Relaxed structures: Fm-3m NbN(100) on R-3 ZnPtF6(11-20)

8 cells of NbN(100) on 2 of ZnPtF6(11-20), with [01-3] along [2-201]; the film is strained by +4.4% and −4.2% in the plane and +0.4% along its normal. The learned potential PET-MAD placed the film on the substrate, for up to three pairs of terminations. DFT then relaxed up to 6 Å on each side of the interface, with the rest of the substrate held and the rest of the film rigid, and the same atoms of each slab alone.

The interface (96 F, 48 N, 48 Nb, 16 Pt and 16 Zn atoms), relaxed in r2SCAN+rVV10:
224
Lattice="0.9547 7.2075 0 -10.7705 0 0 0 0 48" pbc="T T F"
F -8.087 6.712 7.412
F -2.702 6.712 7.412
F -5.518 6.691 8.121
F -0.133 6.691 8.121
F -7.882 1.881 8.301
F -2.497 1.881 8.301
Pt -8.081 0.015 8.95
Pt -2.695 0.015 8.95
Zn -7.508 3.474 9.31
Zn -2.123 3.474 9.31
F -7.344 5.367 9.586
F -1.959 5.367 9.586
F -5.696 3.049 9.84
F -0.31 3.049 9.84
F -9.755 0.587 9.857
F -4.369 0.587 9.857
F -7.087 0.585 10.583
F -1.702 0.585 10.583
F -9.955 5.337 10.72
F -4.57 5.337 10.72
F -8.563 2.986 10.844
F -3.178 2.986 10.844
Zn -5.389 0.02 11.458
Zn -0.004 0.02 11.458
Pt -10.271 3.603 11.545
Pt -4.886 3.603 11.545
F -6.604 4.184 12.238
F -1.219 4.184 12.238
F -5.191 1.85 12.323
F 0.195 1.85 12.323
F -8.104 6.625 12.357
F -2.719 6.625 12.357
F -5.45 6.637 13.108
F -0.065 6.637 13.108
F -7.845 1.773 13.16
F -2.459 1.773 13.16
F -9.381 4.18 13.159
F -3.995 4.18 13.159
Pt -8.078 0 13.94
Pt -2.693 0 13.94
Zn -7.601 3.604 13.94
Zn -2.215 3.604 13.94
F -9.764 0.577 14.737
F -4.379 0.577 14.737
F -7.368 5.439 14.731
F -1.983 5.439 14.731
F -5.877 3.013 14.793
F -0.491 3.013 14.793
F -7.109 0.591 15.529
F -1.724 0.591 15.529
F -8.607 3.027 15.585
F -3.221 3.027 15.585
F -10.048 5.372 15.59
F -4.663 5.372 15.59
Zn -5.385 0 16.382
Zn 0 0 16.382
Pt -4.908 3.604 16.382
Pt 0.477 3.604 16.382
F -5.153 1.836 17.173
F 0.232 1.836 17.173
F -6.594 4.18 17.179
F -1.209 4.18 17.179
F -8.092 6.616 17.235
F -2.707 6.616 17.235
F -7.833 1.768 18.033
F -2.447 1.768 18.033
F -9.325 4.195 17.971
F -3.939 4.195 17.971
F -5.437 6.631 18.027
F -0.051 6.631 18.027
Pt -8.078 0 18.824
Pt -2.693 0 18.824
Zn -7.601 3.604 18.824
Zn -2.215 3.604 18.824
F -9.764 0.577 19.622
F -4.379 0.577 19.622
F -7.368 5.439 19.616
F -1.983 5.439 19.616
F -5.877 3.013 19.678
F -0.491 3.013 19.678
F -7.109 0.591 20.413
F -1.724 0.591 20.413
F -8.607 3.027 20.469
F -3.221 3.027 20.469
F -10.048 5.372 20.475
F -4.663 5.372 20.475
Zn -5.385 0 21.267
Zn 0 0 21.267
Pt -4.908 3.604 21.267
Pt 0.477 3.604 21.267
F 0.213 1.842 22.049
F -1.202 4.189 22.049
F -5.179 1.845 22.062
F -6.584 4.194 22.055
F -2.746 6.595 22.141
F -8.142 6.651 22.188
F -3.949 4.202 22.838
F -2.461 1.693 22.872
F -9.325 4.164 22.873
F -5.5 6.675 22.939
F -0.081 6.656 22.895
F -7.95 1.814 23.07
Zn -2.18 3.565 23.646
Zn -7.584 3.655 23.671
Pt -1.757 7.171 23.716
Pt -8.116 0.002 23.809
F -2.05 5.418 24.528
F -4.428 0.425 24.554
F -0.604 2.919 24.635
F -7.322 5.388 24.576
F -9.748 0.597 24.706
F -6.184 2.881 24.782
F -3.341 2.946 25.056
F -10.047 5.387 25.189
F -1.731 0.576 25.278
F -7.146 0.506 25.489
Pt 0.355 3.719 26.131
Zn -5.426 0.054 26.157
Pt -4.868 3.229 26.197
Zn 0.907 7.102 26.223
F -0.111 2.035 27.254
F -9.099 0.015 27.383
F -6.539 3.172 27.375
F -3.28 3.659 27.437
F -5.046 5.876 27.387
F -4.292 0.847 27.462
F -9.306 4.697 27.468
F -0.58 6.541 27.474
N -2.273 1.535 29.208
N -7.211 5.181 29.198
Nb -8.549 0.001 29.337
N -8.903 2.412 29.291
N -6.521 0.711 29.396
Nb -6.941 3.137 29.408
Nb -2.697 3.573 29.412
N -0.658 4.295 29.409
N -3.037 5.986 29.384
Nb -1.079 6.691 29.409
Nb -4.377 1.049 29.509
Nb -0.177 2.066 29.466
Nb -9.308 4.683 29.516
Nb -5.115 5.705 29.478
N -4.792 3.354 29.586
N -9.682 6.975 29.602
Nb -7.25 5.222 31.446
N -8.55 0.283 31.532
Nb -2.37 1.615 31.452
Nb -9.001 2.648 31.468
Nb -3.132 6.257 31.54
Nb -6.418 0.487 31.552
N -6.863 2.926 31.58
N -2.688 3.886 31.567
Nb -0.546 4.074 31.556
N -0.987 6.527 31.575
N -4.453 1.255 31.721
N -0.263 1.933 31.692
Nb -4.778 3.426 31.736
N -9.339 4.856 31.716
N -5.157 5.543 31.714
Nb -9.666 7.04 31.754
N -2.314 1.605 33.726
N -8.913 2.325 33.712
N -7.233 5.22 33.732
N -3.059 5.899 33.749
Nb -8.651 0.193 33.808
N -6.507 0.579 33.841
Nb -2.79 3.765 33.816
N -0.648 4.179 33.84
Nb -1.095 6.622 33.843
Nb -4.351 0.866 33.878
Nb -0.177 1.747 33.892
Nb -6.944 3.021 33.858
N -4.824 3.08 33.886
Nb -9.265 4.476 33.892
Nb -5.095 5.328 33.892
N -9.736 6.699 33.896
N -8.577 0.189 36.011
Nb -6.498 0.639 36.011
N -4.419 1.09 36.011
Nb -2.34 1.54 36.011
N -0.261 1.991 36.011
Nb -8.952 2.441 36.011
N -6.873 2.892 36.011
Nb -4.794 3.342 36.011
N -2.715 3.793 36.011
Nb -0.636 4.243 36.011
N -9.327 4.694 36.011
Nb -7.248 5.144 36.011
N -5.169 5.595 36.011
Nb -3.089 6.045 36.011
N -1.01 6.496 36.011
Nb -9.702 6.946 36.011
N -6.498 0.661 38.174
N -2.34 1.562 38.174
N -8.952 2.463 38.174
N -4.794 3.364 38.174
N -0.636 4.265 38.174
N -7.248 5.166 38.174
N -3.09 6.066 38.174
N -9.702 6.967 38.174
Nb -8.576 0.21 38.371
Nb -4.418 1.111 38.371
Nb -0.26 2.012 38.371
Nb -6.872 2.913 38.371
Nb -2.714 3.814 38.371
Nb -9.326 4.715 38.371
Nb -5.167 5.616 38.371
Nb -1.009 6.517 38.371
Nb -6.498 0.633 40.288
Nb -2.34 1.534 40.288
Nb -8.952 2.435 40.288
Nb -4.793 3.336 40.288
Nb -0.635 4.237 40.288
Nb -7.247 5.137 40.288
Nb -3.089 6.038 40.288
Nb -9.701 6.939 40.288
N -8.576 0.186 40.568
N -4.418 1.087 40.568
N -0.26 1.988 40.568
N -6.872 2.889 40.568
N -2.714 3.789 40.568
N -9.326 4.69 40.568
N -5.168 5.591 40.568
N -1.009 6.492 40.568

The strained slab of Fm-3m NbN(100) alone (48 N and 48 Nb atoms), relaxed in r2SCAN+rVV10:
96
Lattice="0.9547 7.2075 0 -10.7705 0 0 0 0 25.6" pbc="T T F"
N -6.578 0.929 7.041
N -0.716 4.532 7.042
N -9.019 2.796 7.093
N -3.156 6.4 7.092
N -10.735 0.073 7.158
N -4.872 3.677 7.157
N -2.394 1.791 7.272
N -7.302 5.396 7.272
Nb -6.918 3.069 7.442
Nb -1.056 6.673 7.443
Nb -8.688 0.633 7.458
Nb -4.496 1.489 7.471
Nb -0.333 2.426 7.454
Nb -2.825 4.238 7.458
Nb -9.404 5.093 7.471
Nb -5.241 6.03 7.454
Nb -6.557 0.773 9.39
Nb -9.037 2.551 9.369
Nb -4.809 3.385 9.41
Nb -0.695 4.376 9.39
Nb -3.174 6.155 9.369
Nb -9.716 6.989 9.41
Nb -2.46 1.812 9.488
N -6.953 3.102 9.527
Nb -7.368 5.417 9.487
N -1.09 6.705 9.528
N -8.638 0.395 9.607
N -4.483 1.159 9.583
N -0.342 2.124 9.56
N -2.776 3.998 9.607
N -9.391 4.762 9.583
N -5.25 5.729 9.559
N -6.574 0.879 11.641
N -9.027 2.742 11.636
N -0.712 4.482 11.641
N -3.165 6.346 11.636
N -10.726 0 11.657
N -2.406 1.823 11.694
N -4.864 3.604 11.657
N -7.314 5.427 11.694
Nb -4.5 1.394 11.837
Nb -0.325 2.265 11.835
Nb -6.949 3.175 11.816
Nb -9.408 4.998 11.837
Nb -5.232 5.869 11.836
Nb -1.087 6.779 11.815
Nb -8.679 0.56 11.865
Nb -2.816 4.163 11.865
N -8.634 0.05 13.915
Nb -6.555 0.5 13.915
N -4.476 0.951 13.915
Nb -2.397 1.401 13.915
N -0.318 1.852 13.915
Nb -9.009 2.302 13.915
N -6.93 2.753 13.915
Nb -4.851 3.203 13.915
N -2.772 3.654 13.915
Nb -0.693 4.104 13.915
N -9.384 4.555 13.915
Nb -7.305 5.005 13.915
N -5.226 5.455 13.915
Nb -3.146 5.906 13.915
N -1.067 6.356 13.915
Nb -9.759 6.807 13.915
N -6.555 0.522 16.078
N -2.397 1.423 16.078
N -9.009 2.324 16.078
N -4.851 3.225 16.078
N -0.693 4.126 16.078
N -7.305 5.026 16.078
N -3.147 5.927 16.078
N -9.759 6.828 16.078
Nb -8.633 0.071 16.275
Nb -4.475 0.972 16.275
Nb -0.317 1.873 16.275
Nb -6.929 2.774 16.275
Nb -2.771 3.675 16.275
Nb -9.383 4.576 16.275
Nb -5.224 5.477 16.275
Nb -1.066 6.378 16.275
Nb -6.555 0.494 18.192
Nb -2.397 1.395 18.192
Nb -9.009 2.296 18.192
Nb -4.85 3.196 18.192
Nb -0.692 4.097 18.192
Nb -7.304 4.998 18.192
Nb -3.146 5.899 18.192
Nb -9.758 6.8 18.192
N -8.633 0.047 18.471
N -4.475 0.947 18.471
N -0.317 1.848 18.471
N -6.929 2.749 18.471
N -2.771 3.65 18.471
N -9.383 4.551 18.471
N -5.225 5.452 18.471
N -1.066 6.353 18.471
